Relaxed structures from a DFT study of an O vacancy near the interface of SiO2 on Si(110)

They can include metastable forms and reference structures, such as a clean host or a free molecule. Learned potentials proposed many of the starting structures, and made any amorphous part.

A periodic cell (H12O145Si304, charge +1, net moment 1 μB), relaxed in HSE06:
461
Lattice="10.8886 11.5491 0 -10.8886 11.5491 0 -0.1241 0.8352 31.0585" pbc="T T T"
Si 1.538 4.09 0.54
Si -9.377 11.86 0.634
Si -2.954 13.712 0.649
Si 1.522 15.638 0.552
Si -2.921 17.632 0.626
Si -2.931 6.082 0.663
Si 2.87 6.055 0.672
Si 1.434 7.897 0.701
Si -8.152 9.867 0.743
Si 2.726 9.862 0.742
Si 1.506 11.857 0.652
Si 7.927 13.714 0.663
Si 2.876 17.585 0.702
Si 1.461 19.441 0.703
Si -2.828 9.925 0.829
Si 8.055 9.93 0.806
Si -7.971 13.745 0.788
Si 2.905 13.745 0.8
Si -4.205 8.032 0.884
Si 6.69 8.031 0.859
Si -4.257 11.766 0.86
Si 6.624 11.767 0.867
Si -4.207 15.686 0.862
Si 6.672 15.685 0.882
Si 0.036 4.124 2.441
Si 0.016 0.304 2.507
Si -1.378 2.208 2.457
Si -1.37 6.043 2.47
Si 0.009 11.85 2.52
Si -1.384 13.756 2.46
Si 0.028 15.672 2.452
Si -1.37 17.595 2.454
Si -0.011 7.962 2.573
Si -1.349 9.912 2.639
Si -0.004 19.511 2.563
Si -1.342 21.463 2.611
Si 4.074 6.041 2.695
Si -6.889 9.887 2.728
Si 3.997 9.882 2.721
Si 4.072 17.586 2.724
Si -5.51 7.993 2.8
Si 5.385 7.992 2.779
Si -5.537 11.803 2.791
Si 5.341 11.803 2.793
Si -6.824 13.76 2.808
Si 4.053 13.76 2.818
Si -5.478 15.675 2.799
Si 5.402 15.671 2.814
Si 1.29 4.136 4.482
Si -2.701 6.048 4.476
Si 1.298 7.969 4.546
Si -9.592 11.841 4.52
Si 1.291 11.837 4.528
Si -2.704 13.755 4.473
Si 8.188 13.754 4.468
Si 1.282 15.685 4.494
Si -2.699 17.601 4.467
Si 1.295 19.522 4.546
Si 2.657 6.051 4.558
Si -4.061 7.976 4.62
Si 6.832 7.979 4.601
Si -8.255 9.905 4.604
Si -2.71 9.906 4.574
Si 2.633 9.903 4.6
Si 8.185 9.909 4.553
Si -4.067 11.829 4.6
Si 6.821 11.828 4.594
Si -8.249 13.766 4.631
Si 2.629 13.764 4.64
Si -4.051 15.682 4.619
Si 6.838 15.677 4.624
Si 2.649 17.6 4.576
Si -1.388 2.208 6.432
Si -0.039 4.138 6.433
Si -1.393 6.06 6.442
Si -1.393 13.758 6.443
Si -0.045 15.688 6.447
Si -1.395 17.613 6.442
Si -0.032 0.289 6.466
Si 4.059 6.057 6.462
Si -5.469 7.98 6.508
Si -0.037 7.978 6.484
Si 5.425 7.984 6.492
Si -6.834 9.911 6.489
Si -1.385 9.906 6.506
Si 4.054 9.911 6.483
Si -5.467 11.84 6.496
Si -0.041 11.835 6.472
Si 5.421 11.839 6.493
Si -6.831 13.767 6.509
Si 4.052 13.764 6.512
Si -5.457 15.687 6.51
Si 5.426 15.684 6.507
Si 4.052 17.604 6.476
Si -0.038 19.531 6.484
Si -1.383 21.462 6.493
Si 1.336 4.142 8.36
Si -2.763 6.065 8.37
Si 2.704 6.064 8.387
Si -4.125 7.986 8.436
Si 1.342 7.987 8.397
Si 6.769 7.994 8.419
Si -8.185 9.915 8.419
Si -2.765 9.91 8.412
Si 2.699 9.915 8.411
Si 8.129 9.919 8.403
Si -9.543 11.843 8.389
Si -4.119 11.841 8.42
Si 1.335 11.839 8.392
Si 6.767 11.842 8.416
Si -8.187 13.771 8.425
Si -2.759 13.766 8.377
Si 2.691 13.766 8.424
Si 8.131 13.764 8.361
Si -4.115 15.692 8.435
Si 1.329 15.69 8.378
Si 6.77 15.687 8.424
Si -2.76 17.619 8.376
Si 2.695 17.612 8.4
Si 1.34 19.54 8.4
Si -0.02 0.298 10.313
Si -1.389 2.218 10.279
Si -0.033 4.147 10.281
Si -1.394 6.072 10.287
Si 4.058 6.074 10.315
Si -0.025 7.992 10.321
Si 5.415 8.002 10.343
Si -1.393 9.912 10.322
Si 4.046 9.921 10.345
Si -5.479 11.846 10.339
Si -0.04 11.841 10.312
Si 5.403 11.845 10.336
Si -1.395 13.771 10.304
Si 4.041 13.769 10.348
Si -0.037 15.697 10.306
Si 5.405 15.69 10.339
Si -1.389 17.627 10.298
Si 4.047 17.615 10.328
Si -0.024 19.55 10.326
Si -1.384 21.476 10.316
Si -5.481 7.99 10.363
Si -6.834 9.918 10.352
Si -6.833 13.775 10.351
Si -5.472 15.699 10.361
Si 1.326 4.155 12.208
Si -2.756 6.072 12.211
Si 2.691 6.076 12.224
Si -2.755 9.916 12.242
Si 8.155 9.939 12.244
Si -9.55 11.848 12.248
Si -4.106 11.843 12.245
Si 1.302 11.845 12.248
Si 6.766 11.846 12.25
Si -2.756 13.775 12.236
Si 8.13 13.766 12.198
Si 1.309 15.703 12.246
Si 6.774 15.695 12.245
Si -2.742 17.634 12.23
Si 2.679 17.621 12.241
Si -4.122 7.996 12.291
Si 1.325 8 12.259
Si 6.794 8.015 12.254
Si -8.19 9.927 12.28
Si 2.677 9.93 12.267
Si -8.202 13.78 12.265
Si 2.658 13.772 12.254
Si -4.103 15.708 12.282
Si 1.332 19.554 12.261
Si -1.375 2.215 14.092
Si -0.038 4.142 14.121
Si -1.402 6.079 14.127
Si 4.078 6.095 14.124
Si -5.498 8.004 14.224
Si -0.053 8.006 14.178
Si 5.408 8.024 14.158
Si -6.837 9.94 14.221
Si -1.418 9.92 14.173
Si 4.035 9.93 14.199
Si -5.462 11.859 14.162
Si -0.06 11.853 14.176
Si 5.387 11.869 14.168
Si -6.807 13.773 14.166
Si -1.409 13.782 14.167
Si 4.02 13.781 14.165
Si -5.465 15.703 14.215
Si -0.051 15.698 14.178
Si 5.391 15.686 14.152
Si -1.385 17.647 14.154
Si 4.045 17.623 14.153
Si -0.015 19.565 14.198
Si -1.373 21.487 14.17
Si 0.003 23.413 14.186
Si 1.446 4.116 15.95
Si -2.83 6.073 15.991
Si 2.648 6.099 15.969
Si 8.08 9.944 16.036
Si 8.205 13.783 16.02
Si 6.771 15.667 16.048
Si -2.805 17.652 16.029
Si 1.26 7.998 16.135
Si 6.704 8.029 16.118
Si -2.836 9.922 16.057
Si 2.648 9.912 16.124
Si -9.518 11.911 16.131
Si -4.114 11.884 16.084
Si 1.333 11.862 16.073
Si 6.782 11.889 16.059
Si -8.05 13.786 16.145
Si -2.71 13.788 16.137
Si 2.705 13.777 16.115
Si 1.31 15.694 16.103
Si 2.666 17.613 16.051
Si 1.349 19.575 16.131
Si -4.206 8.002 16.201
Si -8.184 9.956 16.172
Si -4.096 15.709 16.155
Si -1.401 5.941 17.808
Si -1.26 2.356 17.919
Si 0.172 4.211 17.856
Si 3.925 6.06 17.897
Si -1.475 9.955 17.938
Si -1.431 17.68 17.901
Si -1.453 21.549 17.924
Si -0.222 7.959 18.001
Si 5.209 7.991 17.986
Si -0.018 11.783 17.992
Si 5.44 11.817 17.988
Si -5.408 11.852 18.045
Si -1.267 13.774 18.002
Si 4.109 13.758 18.023
Si 5.443 15.684 17.998
Si 4 17.548 17.967
Si -0.121 19.599 17.974
Si -0.039 23.412 18.034
Si 3.958 10.016 18.09
Si -6.663 13.851 18.123
Si -0.032 15.77 18.062
Si -5.41 15.886 18.121
Si -5.629 7.958 18.168
Si -6.885 10.029 18.169
O -2.296 5.512 19.133
O 8.575 14.314 19.122
H 3.24 13.759 19.237
O 1.019 4.341 19.284
O 3.042 6.033 19.286
O -2.327 10.087 19.347
O 8.545 10.095 19.319
O 6.365 11.622 19.345
H -7.596 13.816 19.287
O 3.05 17.446 19.303
O -2.377 17.84 19.275
O 6.041 7.666 19.417
O -10.048 11.639 19.409
O 0.879 11.572 19.355
O -4.418 11.719 19.356
O 6.359 15.698 19.374
O 0.907 15.892 19.418
O 3.142 10.248 19.515
O -7.766 10.338 19.539
O -4.583 16.348 19.532
O -4.823 7.655 19.592
Si -2.949 4.141 19.7
Si 1.898 5.353 20.196
Si 7.426 10.801 20.225
Si 1.88 16.891 20.249
Si 0.265 7.912 20.288
Si 1.775 10.63 20.315
Si -3.429 10.822 20.258
Si -3.354 17.072 20.255
Si 0.313 19.516 20.277
Si -9.125 10.699 20.35
O 1.076 9.241 20.734
O 1.001 6.55 20.8
O 1.044 18.159 20.798
O 1.081 20.85 20.761
H -1.052 7.955 20.948
Si 6.125 8.1 20.941
H -1.013 19.548 20.92
Si -4.77 8.159 21.12
O 6.709 9.579 21.056
O -4.209 9.675 21.083
O -2.549 15.944 21.072
O -2.64 4.102 21.259
O -2.762 11.838 21.328
O 8.046 11.836 21.292
O 2.557 4.549 21.426
O 2.503 16.104 21.5
O -3.712 18.389 21.579
O 4.744 7.966 21.747
O 1.972 11.432 21.689
O -8.949 11.475 21.74
O -6.242 8.203 21.806
O -3.892 7.177 22.081
O 3.029 13.649 22.32
O -7.847 13.657 22.349
O -5.917 15.451 22.32
O 4.944 15.451 22.37
Si -7.529 15.227 22.495
Si 3.341 15.218 22.527
Si -2.102 16.029 22.625
Si -2.189 4.545 22.721
O -1.714 6.098 22.809
Si -3.178 12.278 22.824
Si 7.678 12.295 22.798
O -4.214 13.511 22.804
O -1.562 17.572 22.784
Si 2.095 12.476 22.905
O 6.58 13.464 22.858
Si -8.829 12.524 22.951
O -0.966 15.018 23.054
O -0.971 3.63 23.222
Si -2.68 18.644 23.176
O -2.513 20.239 23.169
Si -2.785 7.224 23.283
Si 4.489 8.185 23.339
Si -6.43 8.304 23.41
Si -4.789 14.903 23.353
Si 6.066 14.893 23.407
O -3.498 15.897 23.449
O 0.678 1.646 23.454
O -2.462 8.816 23.452
O 7.01 11.006 23.492
O 0.708 13.103 23.457
O -3.541 4.309 23.599
O -3.933 11.079 23.552
O 9.01 12.718 23.578
O 3.354 9.255 23.66
O -1.86 12.642 23.661
O -7.634 9.292 23.777
O 5.931 8.655 23.909
Si -0.723 2.222 23.978
O 2.979 4.035 24.035
O 4.064 6.764 23.976
Si -0.685 13.69 23.965
O 4.08 18.388 24.003
O -5.042 8.825 24.07
Si 7.27 9.546 24.066
O 2.927 15.553 24.062
Si -3.654 9.646 24.21
O 2.77 11.722 24.171
O -8.193 11.78 24.244
H 0.488 9.116 24.541
O 0.902 9.976 24.476
O 0.826 21.593 24.607
Si 2.486 10.206 24.66
O -3.006 18.321 24.733
H 0.455 20.713 24.658
O -3.047 6.806 24.846
Si -8.467 10.268 24.76
O -5.501 14.82 24.807
O 5.328 14.777 24.849
Si -6.967 15.306 25.331
Si 3.882 15.311 25.356
Si 3.597 6.637 25.534
O -0.772 14.087 25.534
Si 3.583 18.214 25.537
O -0.821 2.488 25.577
O 7.706 9.732 25.605
O 1.978 18.462 25.632
O 2.008 6.929 25.659
O -3.259 9.905 25.75
O -0.594 7.128 25.937
O -0.611 18.678 25.925
O -1.813 4.854 26.144
O 4.009 5.182 26.099
Si -2.074 6.448 26.095
H 6.898 12.113 26.085
O -1.829 16.393 26.092
O 3.985 16.751 26.093
Si -2.08 17.984 26.053
O 2.942 9.958 26.195
O 4.414 7.78 26.31
O -7.997 10.025 26.293
H -4.2 12.225 26.274
O -7.596 14.18 26.28
O 3.242 14.2 26.316
O -6.557 7.809 26.378
Si 6.909 10.755 26.622
Si 0.808 7.013 26.743
Si -1.421 14.961 26.736
Si 0.801 18.559 26.73
Si -1.433 3.409 26.76
O 5.415 10.198 26.756
Si -4.093 10.856 26.779
O -5.547 10.219 26.949
Si 4.16 9.235 26.976
Si -6.806 9.25 27.07
O -2.752 7.014 27.442
O -2.746 14.326 27.421
O -2.815 18.551 27.366
O 8.128 14.334 27.452
O -9.486 12.818 27.591
O 1.376 12.83 27.614
O 0.886 5.738 27.695
O 1.024 8.286 27.698
Si -8.212 13.796 27.718
O 0.863 17.294 27.697
O 1.032 19.832 27.676
Si 2.649 13.807 27.752
O -0.387 3.551 27.987
O -0.399 15.121 27.977
O 7.559 10.747 28.093
O -3.387 10.848 28.228
O -1.01 12 28.386
O 9.899 11.974 28.354
O 2.201 3.607 28.458
O 3.959 8.927 28.549
O -1.187 9.404 28.527
O 2.177 15.163 28.503
O -1.157 20.923 28.542
Si 0.815 4.425 28.606
O -7.015 8.888 28.634
O -7.115 13.024 28.62
O 3.75 13.027 28.643
Si 0.797 15.99 28.622
O -3.517 4.946 28.734
O -3.489 16.482 28.698
Si -3.475 6.542 28.803
Si -10.317 12.086 28.765
Si 0.553 12.093 28.788
Si -3.421 14.887 28.79
Si 7.448 14.901 28.811
Si -3.482 18.078 28.766
O -4.981 7.134 28.877
Si 0.374 9.159 28.876
O 1.13 10.588 28.941
Si -1.948 10.78 28.908
Si 8.955 10.754 28.864
O -4.943 14.382 28.877
O 5.927 14.387 28.891
O -4.991 18.654 28.857
Si 0.408 20.697 28.875
O 1.152 22.132 28.936
Si -6.126 7.984 29.649
Si 4.774 8.002 29.608
Si -6.074 13.601 29.711
Si 4.802 13.602 29.725
O -2.605 6.975 30.111
O -2.576 14.464 30.115
O 8.298 14.47 30.131
O -2.606 18.525 30.065
O 0.591 4.815 30.156
O -10.194 12.844 30.19
O 0.685 12.85 30.212
O 0.562 16.385 30.169
O 0.493 8.493 30.337
O 0.538 20.025 30.33
O 3.727 7.053 30.397
O 3.76 18.543 30.448
O -2.06 10.86 30.509
O 8.765 10.878 30.451
O 5.537 8.984 30.63
O -5.357 12.444 30.577
O 5.525 12.442 30.582
O -5.373 8.98 30.668
H -7.331 10.704 30.663
H 3.541 10.694 30.656
O -6.89 14.574 30.709
O 3.992 14.573 30.73
H -5.301 16.573 30.796
H 5.586 16.572 30.811

A periodic cell (H12O145Si304), relaxed in HSE06:
461
Lattice="10.8886 11.5491 0 -10.8886 11.5491 0 -0.1241 0.8352 31.0585" pbc="T T T"
Si 1.539 4.09 0.542
Si -9.368 11.861 0.63
Si 1.512 11.859 0.647
Si 1.53 15.638 0.551
Si -2.916 17.636 0.624
Si 2.878 6.045 0.686
Si -2.928 6.086 0.658
Si 1.446 7.894 0.691
Si -8.148 9.866 0.738
Si 2.732 9.863 0.737
Si -2.953 13.715 0.662
Si 7.932 13.716 0.658
Si 2.871 17.592 0.695
Si 1.451 19.45 0.691
Si -2.826 9.93 0.824
Si 8.069 9.937 0.804
Si -7.97 13.746 0.794
Si 2.914 13.745 0.794
Si -4.203 8.036 0.877
Si 6.698 8.037 0.856
Si -4.257 11.768 0.864
Si 6.63 11.767 0.859
Si -4.204 15.691 0.862
Si 6.677 15.687 0.875
Si 0.035 4.121 2.438
Si 0.033 15.669 2.447
Si -1.365 17.593 2.449
Si 0.017 0.299 2.498
Si -1.377 2.204 2.453
Si -1.366 6.042 2.464
Si 0.015 11.847 2.516
Si -1.378 13.752 2.463
Si -0.002 7.959 2.564
Si -1.343 9.908 2.631
Si -0.001 19.51 2.559
Si -1.341 21.46 2.617
Si 4.079 6.043 2.707
Si -6.886 9.885 2.723
Si 4.002 9.881 2.717
Si 4.072 17.59 2.716
Si -5.505 7.993 2.795
Si 5.393 7.994 2.778
Si -5.537 11.801 2.792
Si 5.348 11.8 2.786
Si -6.82 13.761 2.809
Si 4.06 13.758 2.811
Si -5.476 15.676 2.796
Si 5.404 15.673 2.805
Si 1.291 4.132 4.477
Si -2.697 6.045 4.469
Si 1.301 7.966 4.542
Si -9.591 11.835 4.51
Si 1.297 11.832 4.524
Si -2.699 13.75 4.473
Si 8.189 13.749 4.462
Si 1.288 15.68 4.485
Si -2.695 17.597 4.459
Si 1.299 19.517 4.54
Si 2.659 6.048 4.563
Si -4.056 7.972 4.613
Si 6.834 7.974 4.603
Si -8.252 9.901 4.598
Si -2.703 9.901 4.567
Si 2.638 9.898 4.597
Si 8.187 9.903 4.555
Si -4.062 11.823 4.596
Si 6.824 11.823 4.589
Si -8.25 13.761 4.625
Si 2.635 13.759 4.631
Si -4.045 15.677 4.61
Si 6.841 15.674 4.614
Si 2.654 17.597 4.57
Si -1.387 2.201 6.425
Si -0.037 4.131 6.426
Si -1.389 6.055 6.435
Si -1.387 13.75 6.439
Si -0.039 15.681 6.434
Si -1.39 17.606 6.43
Si -0.032 0.28 6.456
Si 4.06 6.049 6.464
Si -5.463 7.975 6.5
Si -0.032 7.972 6.48
Si 5.426 7.976 6.493
Si -6.83 9.904 6.481
Si -1.38 9.901 6.5
Si 4.057 9.904 6.481
Si -5.463 11.831 6.49
Si -0.033 11.828 6.469
Si 5.425 11.831 6.485
Si -6.829 13.758 6.497
Si 4.058 13.757 6.501
Si -5.455 15.678 6.493
Si 5.431 15.677 6.498
Si 4.058 17.597 6.468
Si -0.033 19.523 6.476
Si -1.38 21.452 6.49
Si 1.338 4.131 8.353
Si -2.759 6.057 8.361
Si 2.705 6.053 8.389
Si -4.12 7.98 8.427
Si 1.346 7.978 8.393
Si 6.768 7.981 8.421
Si -8.182 9.904 8.41
Si -2.759 9.903 8.406
Si 2.704 9.905 8.411
Si 8.129 9.904 8.397
Si -9.544 11.829 8.376
Si -4.115 11.83 8.412
Si 1.342 11.831 8.389
Si 6.772 11.83 8.406
Si -8.187 13.756 8.407
Si -2.754 13.755 8.372
Si 2.698 13.757 8.412
Si 8.133 13.754 8.354
Si -4.112 15.68 8.411
Si 1.335 15.681 8.361
Si 6.775 15.679 8.415
Si -2.759 17.609 8.357
Si 2.703 17.602 8.391
Si 1.347 19.528 8.39
Si -1.387 2.205 10.271
Si -0.032 4.136 10.272
Si -1.39 6.063 10.277
Si 4.057 6.059 10.317
Si -0.022 7.982 10.316
Si 5.413 7.985 10.349
Si -6.831 9.906 10.344
Si -1.384 9.903 10.315
Si 4.051 9.908 10.346
Si -10.916 11.828 10.295
Si -5.472 11.83 10.332
Si -0.029 11.83 10.312
Si 5.411 11.831 10.326
Si -6.834 13.755 10.328
Si -1.39 13.756 10.299
Si 4.051 13.757 10.333
Si -5.475 15.681 10.324
Si -0.034 15.686 10.282
Si 5.413 15.681 10.331
Si -1.391 17.615 10.274
Si 4.056 17.607 10.319
Si -0.019 19.532 10.313
Si -1.384 21.452 10.305
Si -5.472 7.982 10.355
Si 1.325 4.142 12.198
Si -2.748 6.063 12.202
Si 2.688 6.065 12.229
Si -2.729 9.903 12.243
Si 8.152 9.906 12.229
Si -9.564 11.822 12.228
Si -4.098 11.82 12.24
Si 6.783 11.82 12.231
Si -8.219 13.755 12.226
Si -2.75 13.755 12.231
Si 2.669 13.757 12.234
Si 8.136 13.753 12.193
Si -4.104 15.686 12.228
Si 1.321 15.69 12.21
Si 6.783 15.684 12.238
Si -2.752 17.617 12.197
Si 2.69 17.61 12.23
Si -4.105 7.992 12.278
Si 1.328 7.988 12.255
Si 6.775 7.998 12.274
Si -8.192 9.91 12.269
Si 2.686 9.913 12.272
Si 1.317 11.828 12.251
Si 1.333 19.537 12.251
Si -1.37 2.201 14.088
Si -0.031 4.136 14.116
Si -1.392 6.071 14.117
Si 4.072 6.084 14.133
Si -5.47 11.839 14.149
Si 5.409 11.832 14.142
Si -6.827 13.743 14.113
Si 4.059 13.74 14.122
Si -5.497 15.678 14.12
Si -0.036 15.683 14.132
Si 5.399 15.671 14.145
Si -1.395 17.623 14.11
Si 4.073 17.627 14.134
Si -5.479 8.004 14.208
Si -0.015 7.978 14.198
Si 5.397 8.015 14.203
Si -6.85 9.917 14.22
Si -1.386 9.898 14.18
Si 4.014 9.925 14.226
Si -0.035 11.835 14.186
Si -1.384 13.757 14.152
Si -0.026 19.535 14.18
Si -1.396 21.449 14.162
Si -0.029 23.372 14.154
Si 1.461 4.116 15.939
Si -2.829 6.068 15.974
Si -2.822 9.927 16.048
Si 8.066 9.917 16.04
Si 6.774 11.864 16.049
Si 8.201 13.758 16.012
Si -4.121 15.669 16.008
Si 1.452 15.654 15.958
Si 6.782 15.653 16.038
Si -2.832 17.625 15.964
Si 2.702 17.619 16.028
Si 2.747 6.053 16.06
Si -9.566 11.854 16.089
Si -4.107 11.882 16.062
Si 1.279 11.887 16.148
Si -8.124 13.721 16.052
Si 2.765 13.72 16.065
Si -2.696 13.799 16.099
Si 1.292 19.523 16.144
Si -4.192 8.004 16.191
Si 1.314 7.96 16.163
Si 6.686 8.004 16.18
Si -8.227 9.903 16.163
Si 2.631 9.926 16.177
Si 0.162 4.215 17.826
Si -1.399 5.961 17.788
Si 0.154 15.753 17.847
Si -1.39 17.509 17.77
Si -1.256 2.346 17.902
Si -1.479 21.531 17.938
Si 4.088 5.928 18.007
Si -0.224 7.991 17.983
Si -1.489 10.002 17.953
Si -5.447 11.785 17.992
Si 5.445 11.791 17.993
Si -6.77 13.724 17.989
Si 4.123 13.733 18
Si -5.355 15.589 18
Si 5.457 15.659 17.991
Si 4.027 17.528 17.958
Si -0.224 19.529 17.982
Si -0.051 23.386 18.019
Si 5.259 7.939 18.145
Si 3.958 9.981 18.147
Si -0.119 11.914 18.097
Si -1.39 13.997 18.096
Si -5.619 7.937 18.156
Si -6.916 9.971 18.153
O -2.294 5.519 19.108
O 8.595 14.319 19.113
O -2.291 17.021 19.077
H 3.222 13.748 19.189
H -7.667 13.757 19.181
O 0.982 4.362 19.26
O -2.385 10.064 19.34
O 8.536 10.112 19.333
O -4.471 11.7 19.319
O 6.409 11.689 19.322
O -4.302 15.376 19.271
O 0.992 15.899 19.276
O 3.105 17.47 19.315
O 3.148 5.86 19.351
O -10.037 11.622 19.379
O 0.816 11.663 19.425
O 6.375 15.688 19.366
O -7.777 10.295 19.534
O 3.081 10.315 19.516
Si -2.693 15.493 19.512
O -4.823 7.666 19.591
O 6.076 7.69 19.569
Si -2.931 4.145 19.688
Si 1.892 5.322 20.197
Si -3.478 10.827 20.242
Si 7.427 10.844 20.243
Si 1.899 16.88 20.198
Si 0.267 7.933 20.264
Si -9.145 10.664 20.335
Si 1.73 10.686 20.345
Si 0.267 19.47 20.263
O 1.063 6.595 20.735
O 1.014 9.294 20.723
O 1.037 20.818 20.717
O 1.035 18.123 20.756
H -1.047 7.918 20.929
H -1.055 19.489 20.91
Si -4.794 8.171 21.119
Si 6.102 8.181 21.1
O -4.25 9.693 21.094
O 6.678 9.69 21.089
O -2.293 15.403 21.073
O -2.603 4.123 21.243
O -2.806 11.871 21.278
O 8.074 11.891 21.288
O 2.394 4.487 21.472
O 2.48 16.069 21.457
O -8.981 11.438 21.732
O 1.936 11.45 21.74
O -6.27 8.204 21.795
O 4.624 8.231 21.773
O -3.916 7.197 22.089
O -3.936 18.721 22.051
O -7.858 13.622 22.349
O -6.012 15.48 22.253
O 4.928 15.481 22.348
O 3.032 13.652 22.356
Si -7.597 15.205 22.494
Si 3.328 15.229 22.516
Si -2.107 16.061 22.536
O -1.718 17.641 22.599
Si -2.18 4.577 22.71
O -4.35 13.506 22.719
O -1.721 6.136 22.796
Si 7.688 12.344 22.791
Si -3.219 12.363 22.763
O 6.578 13.508 22.812
Si -8.851 12.497 22.939
Si 2.047 12.517 22.942
O -0.949 3.692 23.235
Si -4.841 14.945 23.244
Si -2.774 18.728 23.194
Si -2.799 7.249 23.28
O -0.924 15.267 23.279
O -3.546 15.905 23.28
O 0.671 1.657 23.434
Si -6.445 8.323 23.4
Si 4.455 8.33 23.381
O -2.476 8.84 23.446
O 0.66 13.194 23.425
Si 6.061 14.924 23.375
O -2.452 20.32 23.405
O 7.049 11.09 23.544
O -1.915 12.855 23.547
O -3.545 4.344 23.568
O -3.873 11.139 23.551
O 9.005 12.804 23.574
O -7.681 9.27 23.769
O 3.247 9.306 23.765
Si -0.708 2.271 23.971
O 2.936 4.022 24.038
O 4.083 6.864 23.978
O -5.067 8.903 24.035
O 5.851 8.858 24.019
Si -0.708 13.823 23.975
O 4.11 18.404 24.01
O 2.928 15.594 24.051
Si 7.266 9.634 24.162
Si -3.66 9.694 24.19
O -8.23 11.757 24.241
O 2.673 11.786 24.247
H 0.424 9.171 24.604
O 0.817 10.042 24.623
H 0.389 20.712 24.619
O 0.79 21.58 24.636
O -5.506 14.88 24.732
O -3.056 6.826 24.844
Si -8.504 10.247 24.761
Si 2.41 10.271 24.757
O 5.328 14.801 24.822
O -2.992 18.271 24.753
Si -6.957 15.343 25.302
Si 3.887 15.333 25.339
Si 3.598 6.69 25.516
Si 3.607 18.231 25.542
O -0.787 2.525 25.575
O 1.997 6.946 25.642
O -0.782 14.033 25.586
O -3.288 9.919 25.743
O 7.641 9.854 25.718
O 2.005 18.483 25.651
O -0.601 7.144 25.933
O -0.592 18.656 25.924
O -1.82 4.873 26.146
O 4.011 5.224 26.059
Si -2.08 6.465 26.089
O -1.813 16.379 26.143
O 4.005 16.764 26.093
Si -2.068 17.968 26.05
H 6.733 12.202 26.191
O -8.004 10.013 26.289
O 2.905 10.033 26.286
H -4.21 12.247 26.274
O -7.541 14.213 26.285
O 3.248 14.223 26.304
O -6.522 7.826 26.378
O 4.366 7.829 26.35
Si 0.807 7.029 26.729
Si 6.826 10.845 26.727
Si 0.81 18.555 26.732
Si -1.42 3.431 26.756
Si -4.104 10.878 26.777
Si -1.414 14.944 26.764
O 5.364 10.235 26.937
Si 4.106 9.264 27.049
O -5.561 10.252 26.973
Si -6.804 9.26 27.07
O -2.759 7.03 27.439
O 8.144 14.346 27.448
O -2.784 18.55 27.378
O -2.742 14.317 27.456
O -9.461 12.841 27.575
O 1.396 12.832 27.612
O 0.887 5.758 27.691
O 1.017 8.299 27.689
Si -8.187 13.822 27.704
Si 2.665 13.815 27.74
O 0.89 17.286 27.696
O 1.011 19.829 27.689
O -0.38 3.572 27.99
O -0.385 15.105 28.004
O -3.381 10.864 28.218
O 7.537 10.873 28.175
O 2.214 3.629 28.448
O -0.999 12.009 28.383
O 9.918 12.019 28.359
O -1.187 9.413 28.534
O 2.194 15.161 28.511
O -1.175 20.973 28.529
Si 0.828 4.445 28.599
O -7.02 8.885 28.632
O 3.889 8.891 28.611
O -7.109 13.038 28.623
O 3.772 13.035 28.625
Si 0.812 15.987 28.623
O -3.501 4.953 28.737
Si -10.293 12.107 28.749
O -3.486 16.491 28.725
Si -3.471 6.549 28.801
Si 0.564 12.101 28.783
Si -3.415 14.897 28.81
Si 7.465 14.907 28.807
Si -3.469 18.089 28.764
O -4.981 7.131 28.881
Si 0.376 9.166 28.873
Si -1.945 10.795 28.901
Si 8.962 10.812 28.88
O -4.938 14.396 28.901
O 5.944 14.396 28.894
O -4.98 18.668 28.86
Si 0.387 20.72 28.863
O 1.155 22.145 28.914
O 1.132 10.594 28.951
Si -6.128 7.985 29.645
Si 4.771 7.984 29.626
Si -6.072 13.609 29.719
Si 4.814 13.605 29.716
O -2.601 6.985 30.108
O -2.569 14.47 30.135
O 8.312 14.475 30.129
O -2.597 18.537 30.07
O 0.605 4.827 30.153
O -10.158 12.858 30.178
O 0.694 12.857 30.209
O 0.575 16.389 30.17
O 0.501 8.49 30.331
O 0.51 20.058 30.328
O 3.763 7.005 30.434
O 3.76 18.544 30.447
O -2.063 10.877 30.503
O 8.824 10.909 30.48
O 5.53 8.98 30.641
O -5.361 12.447 30.585
O 5.531 12.443 30.576
O -5.374 8.982 30.664
H -7.329 10.703 30.657
H 3.551 10.702 30.655
O -6.89 14.58 30.717
O 4.001 14.571 30.724
H -5.293 16.566 30.794
H 5.591 16.573 30.805
